Relaxed surfaces of V2Pt3 (I4/mmm)

Miller indices refer to the conventional cell with roughly a = 2.7 Å, c = 19.6 Å. A slab's termination, or an adsorbate's site, needn't be the most stable one. Unless it was free, the lattice is the bulk crystal's, which may come from another functional.

A (001) slab (6 Pt and 4 V atoms), relaxed in RPBE:
10
Lattice="3.8844 0 0 0 3.8818 0 0 0 22.144" pbc="T T F"
Pt 0 0 7.325
Pt 1.942 1.941 7.325
V 1.942 0 9.114
V 0 1.941 9.114
Pt 0 0 11.072
Pt 1.942 1.941 11.072
V 1.942 0 13.03
V 0 1.941 13.03
Pt 0 0 14.819
Pt 1.942 1.941 14.819

A (001) slab with O added as an adsorbate (1 O, 12 Pt and 8 V atoms), relaxed in RPBE with the first 12 atoms held:
21
Lattice="3.8844 3.8818 0 -3.8844 3.8818 0 0 0 22.144" pbc="T T F"
Pt 0 0 6.075
Pt -1.942 1.941 6.075
Pt 1.942 1.941 6.075
Pt 0 3.882 6.075
V 0 1.941 7.864
V -1.942 3.882 7.864
V 1.942 3.882 7.864
V 0 5.823 7.864
Pt 0 0 9.822
Pt -1.942 1.941 9.822
Pt 1.942 1.941 9.822
Pt 0 3.882 9.822
V 0.009 1.932 11.764
V -1.949 3.887 11.768
V 1.933 3.89 11.784
V 0.005 5.816 11.782
Pt 0.036 3.912 13.648
Pt -1.938 5.823 13.556
Pt 1.911 5.786 13.648
Pt -0.002 7.759 13.555
O -0.941 2.88 15.062

A (001) slab with O added as an adsorbate (1 O, 12 Pt and 8 V atoms), relaxed in RPBE with the first 12 atoms held:
21
Lattice="3.8844 3.8818 0 -3.8844 3.8818 0 0 0 22.144" pbc="T T F"
Pt 0 0 6.075
Pt -1.942 1.941 6.075
Pt 1.942 1.941 6.075
Pt 0 3.882 6.075
V 0 1.941 7.864
V -1.942 3.882 7.864
V 1.942 3.882 7.864
V 0 5.823 7.864
Pt 0 0 9.822
Pt -1.942 1.941 9.822
Pt 1.942 1.941 9.822
Pt 0 3.882 9.822
V 0 1.941 11.702
V -1.942 3.882 11.8
V 1.942 3.882 11.8
V 0 5.823 11.843
Pt 0 0.033 13.583
Pt -1.912 1.941 13.584
Pt 1.912 1.941 13.584
Pt 0 3.849 13.583
O 0 1.941 14.908
